Relaxed structures from a DFT study of a Si dangling bond (backed by three Si, a centre of the Pb family) near the interface of SiO2 on Si(001) (model 4)

They can include metastable forms and reference structures, such as a clean host or a free molecule. Learned potentials proposed many of the starting structures, and made any amorphous part.

A periodic cell (H5O109Si165, charge +1), relaxed in r2SCAN:
279
Lattice="11.5491 0 0 0 11.5491 0 0.6552 -0.0234 34.7783" pbc="T T T"
Si 10.498 0.01 0.225
O 7.767 7.337 0.264
Si 6.17 11.21 0.354
O 9.94 1.504 0.528
Si 6.212 7.718 0.54
Si 1.332 3.949 0.788
Si 1.318 11.546 0.772
O 6.248 1.197 0.899
Si 10.489 4.206 0.922
Si 1.495 7.69 1.05
O 5.548 6.346 1.097
Si 10.648 7.714 1.052
O 9.708 10.765 1.402
O 5.908 3.769 1.678
Si 1.869 1.947 2.016
Si 9.828 2.269 2.006
Si 6.003 9.549 2.017
Si 5.981 2.194 2.168
Si 1.991 5.718 2.228
Si 1.946 9.691 2.159
Si 5.851 5.295 2.298
Si 9.953 5.917 2.351
Si 9.884 9.449 2.363
Si 3.91 1.877 3.332
Si 4.007 9.595 3.349
Si 7.934 1.943 3.446
Si 0.088 1.92 3.533
Si 7.884 5.722 3.487
Si 7.843 9.506 3.512
Si 3.922 5.631 3.584
Si 0.206 9.627 3.735
Si 0.219 5.752 3.764
Si 3.982 7.667 4.795
Si 4.002 11.514 4.754
Si 7.892 11.518 4.786
Si 3.93 3.698 4.885
Si 7.909 3.812 4.881
Si 7.813 7.618 4.893
Si 0.157 0.041 4.966
Si 0.147 3.775 4.987
Si 0.198 7.69 5.049
Si 5.935 11.536 6.141
Si 5.918 3.783 6.183
Si 5.879 7.654 6.213
Si 2.131 11.533 6.24
Si 2.077 3.756 6.318
Si 9.769 3.807 6.312
Si 2.151 7.678 6.309
Si 9.745 7.657 6.271
Si 9.751 11.523 6.258
Si 5.915 9.606 7.541
Si 5.937 1.877 7.57
Si 9.757 1.877 7.645
Si 2.11 5.72 7.626
Si 5.9 5.713 7.558
Si 9.771 5.742 7.633
Si 2.115 9.617 7.634
Si 9.757 9.589 7.608
Si 2.108 1.855 7.67
Si 7.82 5.735 8.939
Si 7.821 9.582 8.939
Si 4.046 1.897 8.99
Si 7.829 1.89 8.981
Si 11.698 1.871 8.987
Si 4.026 5.717 8.982
Si 11.713 5.734 8.963
Si 4.042 9.609 8.986
Si 11.697 9.581 8.957
Si 7.84 3.834 10.323
Si 11.703 3.815 10.332
Si 4.032 7.649 10.326
Si 11.714 7.65 10.322
Si 7.835 7.653 10.303
Si 7.83 11.492 10.306
Si 11.676 11.495 10.335
Si 4.033 3.813 10.367
Si 4.035 11.531 10.353
Si 2.08 3.813 11.694
Si 5.96 3.836 11.733
Si 9.764 3.845 11.685
Si 2.097 7.629 11.678
Si 5.947 7.637 11.708
Si 9.768 7.65 11.659
Si 2.071 11.503 11.656
Si 5.956 11.531 11.718
Si 9.73 11.522 11.68
Si 2.041 1.868 13.013
Si 9.69 1.92 13.028
Si 2.102 9.566 12.998
Si 5.926 9.573 13.033
Si 9.777 9.574 13.003
Si 6.012 1.912 13.081
Si 2.093 5.721 13.088
Si 5.972 5.739 13.133
Si 9.78 5.76 13.081
Si 4.02 1.806 14.284
Si 11.612 1.894 14.332
Si 11.723 9.594 14.327
Si 3.999 9.519 14.386
Si 7.854 9.621 14.357
Si 4.024 5.684 14.466
Si 7.902 5.767 14.527
Si 11.703 5.769 14.453
Si 7.883 2.007 14.575
Si 3.965 3.658 15.683
Si 11.593 3.785 15.729
Si 4.063 11.459 15.676
Si 7.93 11.506 15.741
Si 11.699 11.518 15.663
Si 3.979 7.614 15.829
Si 11.712 7.748 15.776
Si 7.859 7.758 15.804
Si 7.988 3.964 16.095
Si 2.107 0.287 16.898
Si 2.004 3.365 16.865
Si 5.998 0.068 17.034
Si 5.924 7.773 17.083
Si 9.791 8.139 17.095
Si 9.848 11.259 17.086
O 6.746 4.091 17.201
Si 2.042 7.71 17.186
O 2.038 1.83 17.438
Si 5.431 3.141 17.426
Si 9.953 3.967 17.428
O 6.003 1.626 17.49
O 9.838 9.699 17.614
O 1.964 4.329 18.161
O 2.162 10.892 18.206
O 9.914 0.714 18.372
O 9.753 7.202 18.426
O 6.071 10.704 18.397
Si 1.859 5.877 18.605
O 4.619 3.295 18.82
Si 2.443 9.418 18.81
Si 5.605 9.22 18.898
Si 9.846 2.222 19.004
Si 10.358 5.791 18.985
O 4.014 9.247 19.171
O 0.393 6.011 19.292
O 3.129 6.102 19.559
O 8.437 2.374 19.791
O 11.046 2.478 20.076
O 1.649 9.444 20.218
O 6.346 8.823 20.281
H 10.178 9.6 20.324
Si 4.578 2.803 20.373
O 9.655 5.528 20.417
O 6.037 2.251 20.737
O 5.436 6.387 20.686
O 0.91 0.441 20.782
O 3.607 1.587 20.833
Si 3.974 5.727 20.873
Si 7.559 2.423 21.147
O 4.143 4.145 21.161
Si 6.335 7.572 21.328
Si 11.707 1.748 21.366
Si 1.385 10.555 21.384
O 7.837 7.064 21.527
Si 9.304 6.431 21.729
Si 10.356 9.249 21.736
O 7.706 3.831 21.939
O 10.371 7.628 21.914
O 3.125 6.359 22.072
O 8.014 1.272 22.192
O 1.017 2.822 22.233
O 2.744 10.943 22.181
Si 3.631 0.769 22.28
O 11.765 9.878 22.285
O 10.601 1.137 22.359
H 4.994 0.383 22.635
O 9.09 9.86 22.552
O 5.687 7.967 22.75
O 9.33 5.484 23.05
Si 9.276 1.384 23.221
O 3.045 1.772 23.424
Si 8.433 4.167 23.35
Si 1.92 2.925 23.6
Si 2.852 5.986 23.611
O 9.308 2.889 23.828
O 2.565 4.403 23.771
O 1.558 6.862 24.046
Si 8.743 10.246 24.081
Si 5.396 7.541 24.284
O 7.159 10.15 24.341
O 9.175 0.245 24.352
O 4.204 6.447 24.402
O 7.336 4.446 24.502
O 1.043 2.646 24.94
O 6.755 6.937 24.947
O 9.554 9.215 25.007
O 5.038 8.869 25.138
Si 0.919 7.068 25.509
Si 6.119 10.007 25.568
Si 7.239 5.569 25.653
O 11.171 6.11 25.731
O 11.969 8.586 25.833
O 5.216 2.416 25.908
O 5.312 11.371 25.858
H 5.449 3.295 26.225
Si 10.47 9.04 26.32
O 8.655 5.674 26.401
Si 0.93 2.309 26.517
O 2.11 6.569 26.486
Si 5.504 1.119 26.811
O 11.261 1.285 26.781
O 6.134 5.129 26.77
Si 10.059 6.25 26.913
O 6.995 9.55 26.873
O 2.284 1.586 27.009
O 10.387 10.402 27.143
O 9.896 7.831 27.243
O 7.014 1.063 27.386
O 0.712 3.627 27.428
Si 10.651 0.256 27.864
O 2.699 10.695 27.926
Si 2.598 6.595 28.016
O 4.53 1.031 28.124
Si 5.726 5.927 28.134
O 4.135 6.125 28.144
Si 2.943 0.733 28.198
O 10.579 5.46 28.225
O 6.569 7.306 28.233
O 4.87 9.247 28.23
Si 6.444 8.923 28.259
O 9.343 0.949 28.488
O 2.461 8.12 28.514
Si 11.919 4.639 28.64
Si 7.817 1.352 28.746
Si 3.355 9.441 28.696
O 1.635 5.631 28.877
O 7.634 2.92 29.113
O 11.632 11.453 29.095
O 6.181 5.09 29.425
O 7.225 9.534 29.535
O 2.299 1.103 29.66
O 7.244 0.54 30.017
O 11.658 3.901 30.044
Si 6.739 3.765 30.148
Si 0.946 0.459 30.332
O 3.435 9.748 30.266
O 5.448 2.959 30.72
H 7.067 6.884 30.736
Si 7.3 10.641 30.724
O 11.6 1.538 31.13
Si 11.653 3.118 31.449
O 7.654 4.225 31.405
O 1.319 10.805 31.36
O 6.894 7.469 31.478
Si 2.538 9.768 31.591
O 8.67 10.586 31.607
O 6.033 10.52 31.72
O 2.008 8.288 32.009
Si 5.004 2.604 32.241
O 4.355 7.098 32.228
O 4.511 1.082 32.33
O 1.43 3.3 32.34
O 10.43 3.627 32.369
Si 5.909 7.005 32.664
O 3.583 10.232 32.732
Si 4.93 11.118 32.731
O 3.902 3.649 32.776
O 2.19 5.722 32.802
Si 2.867 7.189 32.847
Si 7.176 4.202 32.964
Si 9.209 10.311 33.109
O 6.302 2.855 33.191
Si 2.448 4.168 33.227
O 6.245 5.506 33.178
O 9.53 8.726 33.157
O 10.051 6.11 33.272
O 10.597 11.069 33.54
Si 10.001 4.511 33.66
O 6.146 8.035 33.903
O 8.437 4.169 33.958
Si 9.771 7.467 34.133
O 8.088 10.796 34.187
O 5.473 11.106 34.249
H 2.748 0.041 34.303
O 2.928 7.664 34.389

A periodic cell (H5O109Si165, net moment 1 μB), relaxed in HSE06:
279
Lattice="11.5491 0 0 0 11.5491 0 0.6552 -0.0234 34.7783" pbc="T T T"
Si 10.498 0.009 0.255
O 7.782 7.351 0.293
Si 6.167 11.207 0.377
O 9.937 1.496 0.562
Si 6.227 7.716 0.576
Si 1.324 3.949 0.815
Si 1.313 11.544 0.811
O 6.225 1.189 0.924
Si 10.487 4.198 0.951
O 5.569 6.34 1.117
Si 1.485 7.696 1.094
Si 10.647 7.707 1.106
O 9.71 10.742 1.409
O 5.912 3.767 1.701
Si 1.869 1.95 2.04
Si 9.831 2.264 2.038
Si 6.001 9.549 2.043
Si 5.974 2.193 2.193
Si 1.986 5.718 2.25
Si 1.936 9.694 2.198
Si 5.855 5.29 2.324
Si 9.95 5.904 2.38
Si 9.883 9.449 2.398
Si 3.908 1.883 3.352
Si 4.004 9.598 3.373
Si 7.93 1.946 3.464
Si 7.879 5.719 3.509
Si 7.84 9.512 3.538
Si 0.09 1.922 3.554
Si 3.923 5.63 3.595
Si 0.219 5.748 3.783
Si 0.199 9.631 3.767
Si 3.978 7.668 4.806
Si 3.997 11.521 4.77
Si 7.889 11.523 4.806
Si 3.922 3.705 4.899
Si 7.907 3.813 4.9
Si 7.811 7.618 4.91
Si 0.155 0.046 4.989
Si 0.145 3.775 5.005
Si 0.196 7.687 5.065
Si 5.914 3.786 6.19
Si 5.874 7.655 6.223
Si 5.931 11.541 6.154
Si 2.075 3.755 6.329
Si 9.766 3.807 6.322
Si 2.149 7.679 6.319
Si 9.743 7.656 6.282
Si 2.131 11.537 6.256
Si 9.747 11.528 6.273
Si 5.91 9.608 7.548
Si 5.932 1.885 7.577
Si 2.109 5.72 7.632
Si 5.894 5.715 7.564
Si 9.766 5.742 7.641
Si 2.114 9.618 7.643
Si 9.754 9.587 7.615
Si 2.106 1.861 7.681
Si 9.751 1.881 7.655
Si 7.816 5.737 8.941
Si 7.818 9.583 8.941
Si 4.044 1.898 8.996
Si 7.824 1.892 8.986
Si 11.695 1.871 8.989
Si 4.023 5.715 8.987
Si 11.71 5.734 8.965
Si 4.039 9.611 8.993
Si 11.695 9.582 8.962
Si 7.835 3.838 10.323
Si 11.7 3.815 10.332
Si 4.03 7.649 10.328
Si 11.71 7.648 10.322
Si 7.828 7.653 10.305
Si 7.822 11.494 10.305
Si 11.671 11.499 10.332
Si 4.033 3.816 10.372
Si 4.035 11.536 10.355
Si 2.066 11.501 11.649
Si 2.077 3.81 11.691
Si 5.96 3.837 11.734
Si 9.76 3.848 11.681
Si 2.092 7.627 11.674
Si 5.942 7.638 11.71
Si 9.763 7.65 11.655
Si 5.955 11.526 11.717
Si 9.728 11.52 11.67
Si 2.04 1.866 13.006
Si 9.686 1.917 13.014
Si 2.095 9.569 12.985
Si 5.917 9.577 13.03
Si 9.768 9.578 12.991
Si 6.015 1.911 13.071
Si 2.091 5.719 13.081
Si 5.97 5.74 13.132
Si 9.772 5.761 13.075
Si 4.024 1.799 14.264
Si 11.606 1.892 14.313
Si 7.851 9.613 14.341
Si 11.717 9.595 14.307
Si 11.697 5.77 14.439
Si 3.988 9.505 14.375
Si 4.019 5.685 14.459
Si 7.898 5.776 14.528
Si 7.885 2.001 14.561
Si 11.689 11.517 15.645
Si 3.963 3.649 15.66
Si 11.59 3.782 15.709
Si 4.054 11.453 15.654
Si 7.923 11.497 15.723
Si 3.978 7.617 15.811
Si 7.842 7.772 15.789
Si 11.705 7.752 15.755
Si 7.984 3.954 16.068
Si 2.002 3.359 16.834
Si 2.1 0.286 16.864
Si 5.988 0.053 17
Si 5.916 7.7 17.097
Si 9.78 8.144 17.063
Si 9.838 11.255 17.061
O 6.749 4.061 17.179
Si 2.039 7.708 17.159
O 2.03 1.827 17.41
Si 5.43 3.123 17.396
Si 9.945 3.959 17.404
O 5.987 1.608 17.463
O 9.837 9.698 17.597
O 1.976 4.333 18.123
O 2.144 10.888 18.172
O 9.903 0.714 18.348
O 9.752 7.196 18.387
O 6.062 10.69 18.363
Si 1.85 5.874 18.571
O 4.632 3.279 18.801
Si 2.439 9.421 18.774
Si 10.35 5.788 18.942
Si 5.594 9.207 18.852
Si 9.841 2.215 18.983
O 4.005 9.252 19.139
O 0.383 5.993 19.254
O 3.106 6.098 19.548
O 8.44 2.368 19.786
O 11.036 2.464 20.066
O 1.652 9.455 20.191
Si 4.582 2.798 20.349
O 6.322 8.822 20.253
H 10.16 9.62 20.317
O 9.648 5.541 20.382
O 6.034 2.246 20.735
O 5.417 6.385 20.678
O 0.912 0.444 20.786
O 3.611 1.588 20.823
Si 3.96 5.719 20.846
Si 7.557 2.419 21.131
O 4.143 4.14 21.132
Si 6.321 7.576 21.294
Si 11.699 1.746 21.355
Si 1.392 10.551 21.36
O 7.822 7.066 21.493
Si 9.29 6.438 21.687
Si 10.357 9.253 21.722
O 7.698 3.825 21.926
O 10.352 7.635 21.89
O 3.114 6.341 22.055
O 8.011 1.276 22.185
O 1.002 2.819 22.233
O 2.746 10.94 22.165
Si 3.628 0.767 22.261
O 11.774 9.867 22.26
O 10.598 1.137 22.353
H 4.989 0.384 22.629
O 9.11 9.866 22.565
O 5.691 7.968 22.729
O 9.32 5.49 23.009
Si 9.273 1.392 23.206
Si 8.435 4.173 23.323
O 3.035 1.766 23.407
Si 1.917 2.92 23.588
Si 2.852 5.977 23.591
O 9.312 2.899 23.804
O 2.565 4.396 23.762
O 1.561 6.851 24.037
Si 8.76 10.26 24.086
O 9.168 0.265 24.345
Si 5.397 7.542 24.256
O 4.201 6.454 24.376
O 7.182 10.144 24.36
O 7.357 4.451 24.494
O 1.058 2.645 24.942
O 6.748 6.931 24.925
O 9.579 9.248 25.024
O 5.05 8.867 25.12
Si 0.928 7.063 25.497
Si 7.247 5.576 25.637
Si 6.13 9.995 25.571
O 11.178 6.114 25.723
O 11.988 8.582 25.822
O 5.219 2.405 25.904
O 5.328 11.361 25.86
H 5.466 3.281 26.213
Si 10.499 9.045 26.323
O 8.658 5.701 26.389
Si 0.935 2.304 26.512
O 2.115 6.564 26.475
Si 5.506 1.111 26.808
O 11.266 1.28 26.769
O 6.147 5.134 26.756
Si 10.068 6.256 26.903
O 6.983 9.536 26.887
O 2.278 1.576 27.017
O 9.923 7.834 27.24
O 10.435 10.392 27.168
O 7.007 1.072 27.397
O 0.709 3.614 27.43
Si 10.663 0.263 27.864
O 2.699 10.685 27.934
Si 2.604 6.583 28.001
O 4.525 1.023 28.112
Si 5.728 5.915 28.124
O 4.136 6.103 28.126
Si 2.943 0.723 28.2
O 10.583 5.455 28.209
O 6.554 7.3 28.243
Si 6.438 8.915 28.276
O 4.869 9.248 28.251
O 9.344 0.952 28.459
O 2.472 8.105 28.5
Si 11.919 4.635 28.633
Si 7.824 1.346 28.749
Si 3.351 9.43 28.704
O 1.636 5.624 28.858
O 7.639 2.905 29.138
O 11.631 11.491 29.108
O 6.178 5.066 29.402
O 7.224 9.521 29.548
O 2.314 1.094 29.663
O 7.278 0.517 30.015
O 11.659 3.912 30.041
Si 6.737 3.762 30.155
Si 0.956 0.474 30.344
O 3.412 9.727 30.27
O 5.446 2.971 30.739
Si 7.309 10.627 30.739
H 7.09 6.871 30.792
O 11.633 1.565 31.144
O 7.652 4.247 31.398
O 1.317 10.809 31.359
Si 11.676 3.147 31.457
O 6.878 7.481 31.499
Si 2.533 9.774 31.603
O 8.665 10.566 31.636
O 6.026 10.537 31.712
O 2.012 8.299 32.039
Si 5.013 2.621 32.266
O 1.459 3.338 32.326
O 4.358 7.122 32.279
O 4.53 1.1 32.352
O 10.461 3.658 32.379
Si 5.912 7.017 32.699
O 3.582 10.264 32.724
Si 4.938 11.132 32.74
O 3.914 3.653 32.818
O 2.213 5.736 32.839
Si 2.868 7.208 32.891
Si 7.191 4.218 32.963
Si 9.213 10.314 33.142
O 6.324 2.871 33.19
O 6.256 5.512 33.181
O 9.55 8.735 33.196
Si 2.458 4.181 33.26
O 10.073 6.126 33.307
O 10.595 11.083 33.562
Si 10.023 4.526 33.681
O 8.455 4.181 33.942
O 6.162 8.033 33.938
Si 9.791 7.477 34.175
O 8.088 10.802 34.208
O 5.483 11.096 34.25
H 2.745 0.016 34.342
O 2.905 7.692 34.424

A periodic cell (H5O109Si165, charge -1), relaxed in HSE06:
279
Lattice="11.5491 0 0 0 11.5491 0 0.6552 -0.0234 34.7783" pbc="T T T"
Si 10.497 0.012 0.254
O 7.781 7.356 0.287
Si 6.167 11.21 0.38
O 9.934 1.498 0.562
Si 6.227 7.722 0.579
Si 1.324 3.953 0.817
Si 1.312 11.546 0.814
O 6.224 1.194 0.922
Si 10.486 4.201 0.953
O 5.57 6.343 1.111
Si 1.484 7.7 1.097
Si 10.647 7.71 1.112
O 9.705 10.738 1.398
O 5.912 3.772 1.695
Si 1.869 1.954 2.042
Si 9.83 2.266 2.041
Si 6.001 9.553 2.047
Si 5.974 2.199 2.194
Si 1.936 9.698 2.201
Si 5.855 5.295 2.323
Si 1.986 5.723 2.252
Si 9.948 5.906 2.382
Si 9.882 9.454 2.401
Si 3.909 1.888 3.355
Si 4.003 9.603 3.378
Si 7.928 1.951 3.466
Si 7.877 5.724 3.511
Si 7.84 9.518 3.542
Si 0.09 1.927 3.557
Si 3.925 5.635 3.596
Si 0.218 5.752 3.785
Si 0.198 9.639 3.769
Si 3.978 7.672 4.81
Si 3.997 11.526 4.775
Si 7.888 11.529 4.811
Si 3.921 3.711 4.902
Si 7.906 3.818 4.902
Si 7.811 7.622 4.913
Si 0.155 0.052 4.994
Si 0.144 3.78 5.008
Si 0.195 7.692 5.067
Si 5.931 -0.003 6.16
Si 5.913 3.791 6.194
Si 5.874 7.66 6.227
Si 2.075 3.76 6.333
Si 9.764 3.813 6.324
Si 2.148 7.684 6.322
Si 9.743 7.662 6.286
Si 2.13 11.542 6.262
Si 9.746 11.534 6.278
Si 5.931 1.891 7.583
Si 2.108 5.727 7.636
Si 5.894 5.721 7.569
Si 9.765 5.747 7.644
Si 2.113 9.622 7.647
Si 5.91 9.613 7.553
Si 9.753 9.593 7.62
Si 2.106 1.867 7.687
Si 9.75 1.888 7.658
Si 7.816 5.743 8.947
Si 7.818 9.587 8.948
Si 4.043 1.905 9.003
Si 7.824 1.898 8.992
Si 11.693 1.879 8.993
Si 4.022 5.722 8.993
Si 11.709 5.74 8.969
Si 4.039 9.615 8.999
Si 11.695 9.586 8.968
Si 7.833 3.844 10.329
Si 11.699 3.823 10.339
Si 4.032 7.655 10.337
Si 7.825 7.657 10.314
Si 11.705 7.651 10.329
Si 7.822 11.499 10.309
Si 11.672 11.507 10.333
Si 4.035 3.823 10.379
Si 4.036 11.541 10.36
Si 2.077 3.821 11.697
Si 5.96 3.852 11.743
Si 9.758 3.859 11.688
Si 2.089 7.631 11.676
Si 5.942 7.644 11.724
Si 9.76 7.653 11.666
Si 2.065 11.504 11.652
Si 5.956 11.526 11.723
Si 9.731 11.516 11.672
Si 2.048 1.872 13.007
Si 9.695 1.918 13.006
Si 2.096 9.571 12.985
Si 5.916 9.585 13.044
Si 9.754 9.581 13.004
Si 6.017 1.918 13.068
Si 2.1 5.727 13.091
Si 9.753 5.765 13.095
Si 5.968 5.748 13.153
Si 4.031 1.808 14.272
Si 11.613 1.895 14.311
Si 11.714 9.592 14.303
Si 11.696 5.782 14.434
Si 3.979 9.478 14.378
Si 7.846 9.592 14.37
Si 7.896 2.005 14.547
Si 4.019 5.724 14.486
Si 7.886 5.82 14.567
Si 4.05 11.438 15.627
Si 11.688 11.518 15.641
Si 3.992 3.667 15.665
Si 11.613 3.79 15.701
Si 7.913 11.507 15.711
Si 11.691 7.756 15.761
Si 4.072 7.638 15.868
Si 7.725 7.793 15.871
Si 7.998 3.949 16.055
Si 2.027 3.362 16.827
Si 2.107 0.283 16.853
Si 5.971 0.002 16.988
Si 9.732 8.147 17.044
Si 9.828 11.258 17.049
Si 2.06 7.706 17.125
O 6.81 3.93 17.207
Si 5.904 7.309 17.284
O 2.042 1.827 17.398
Si 5.438 3.084 17.406
Si 9.961 3.969 17.388
O 5.896 1.538 17.51
O 9.832 9.705 17.584
O 1.981 4.334 18.12
O 2.145 10.885 18.16
O 9.904 0.721 18.339
O 6.078 10.593 18.301
O 9.76 7.211 18.384
Si 1.859 5.883 18.552
Si 2.452 9.41 18.75
O 4.643 3.289 18.812
Si 5.594 9.091 18.761
Si 10.357 5.802 18.926
Si 9.84 2.224 18.966
O 4.008 9.241 19.121
O 0.39 5.995 19.242
O 3.099 6.097 19.554
O 8.436 2.37 19.774
O 11.024 2.467 20.069
O 6.298 8.793 20.227
O 1.656 9.456 20.172
Si 4.578 2.795 20.348
H 10.145 9.624 20.302
O 9.657 5.549 20.372
O 5.419 6.34 20.732
O 0.916 0.449 20.774
O 3.616 1.572 20.817
O 6.029 2.253 20.762
Si 3.949 5.703 20.843
Si 7.561 2.424 21.12
O 4.105 4.121 21.141
Si 11.703 1.748 21.344
Si 6.314 7.571 21.274
Si 1.395 10.549 21.336
O 7.819 7.066 21.503
Si 9.289 6.444 21.671
Si 10.355 9.258 21.703
O 7.712 3.828 21.919
O 10.349 7.643 21.886
O 3.098 6.33 22.053
O 8.025 1.284 22.178
O 1.009 2.821 22.226
O 11.772 9.872 22.24
O 2.736 10.937 22.165
Si 3.629 0.756 22.252
O 10.616 1.139 22.363
H 4.984 0.367 22.633
O 9.115 9.875 22.561
O 5.697 7.981 22.722
O 9.331 5.497 23.002
Si 9.283 1.4 23.198
Si 8.449 4.179 23.31
O 3.042 1.763 23.401
Si 1.925 2.917 23.576
Si 2.853 5.973 23.586
O 9.322 2.906 23.803
O 2.564 4.393 23.78
O 1.562 6.85 24.038
Si 8.763 10.271 24.076
Si 5.397 7.546 24.237
O 9.17 0.274 24.343
O 4.201 6.458 24.372
O 7.185 10.154 24.359
O 7.37 4.455 24.487
O 1.062 2.636 24.934
O 6.745 6.936 24.923
O 9.574 9.259 25.026
O 5.053 8.867 25.117
Si 0.927 7.066 25.492
Si 7.25 5.58 25.624
Si 6.13 9.996 25.562
O 11.176 6.117 25.721
O 11.985 8.584 25.821
O 5.214 2.407 25.912
O 5.326 11.36 25.862
H 5.479 3.282 26.209
Si 10.497 9.049 26.318
O 8.655 5.707 26.392
Si 0.936 2.304 26.502
O 2.11 6.571 26.478
O 6.151 5.134 26.749
Si 5.504 1.11 26.807
O 11.267 1.282 26.769
Si 10.067 6.26 26.899
O 6.98 9.54 26.884
O 2.277 1.575 27.019
O 9.923 7.839 27.238
O 10.437 10.391 27.174
O 7.005 1.074 27.398
O 0.709 3.614 27.423
Si 10.663 0.265 27.862
O 2.694 10.683 27.936
Si 2.604 6.583 28
O 4.524 1.018 28.113
Si 5.73 5.916 28.113
O 4.137 6.103 28.121
Si 2.942 0.721 28.199
O 10.585 5.459 28.205
O 6.553 7.302 28.242
Si 6.437 8.917 28.27
O 4.867 9.248 28.253
O 9.344 0.954 28.457
O 2.474 8.102 28.51
Si 11.92 4.634 28.625
Si 7.824 1.347 28.748
Si 3.35 9.429 28.706
O 1.64 5.62 28.857
O 7.639 2.906 29.138
O 11.629 11.497 29.11
O 6.177 5.068 29.395
O 7.222 9.523 29.546
O 2.315 1.095 29.664
O 7.279 0.519 30.015
O 11.657 3.911 30.033
Si 6.736 3.767 30.151
Si 0.956 0.477 30.345
O 3.412 9.732 30.271
O 5.444 2.977 30.736
Si 7.309 10.628 30.738
H 7.066 6.881 30.778
O 11.635 1.569 31.146
O 7.652 4.253 31.393
O 1.316 10.812 31.359
Si 11.678 3.153 31.454
O 6.875 7.485 31.497
Si 2.533 9.778 31.604
O 8.664 10.566 31.634
O 6.025 10.54 31.71
O 2.012 8.303 32.038
O 4.533 1.104 32.348
Si 5.014 2.627 32.264
O 1.463 3.346 32.318
O 4.357 7.128 32.279
O 10.464 3.667 32.376
Si 5.911 7.023 32.7
O 3.582 10.27 32.723
Si 4.939 11.137 32.74
O 3.914 3.657 32.817
O 2.215 5.74 32.836
Si 2.868 7.213 32.894
Si 7.193 4.224 32.959
Si 9.213 10.318 33.143
O 6.327 2.876 33.184
O 6.254 5.516 33.176
O 9.554 8.74 33.196
Si 2.458 4.184 33.263
O 10.076 6.132 33.306
O 10.594 11.092 33.557
Si 10.027 4.532 33.682
O 8.458 4.187 33.936
O 6.164 8.037 33.937
Si 9.795 7.483 34.179
O 8.084 10.807 34.203
O 5.484 11.101 34.248
H 2.738 0.011 34.341
O 2.903 7.697 34.424
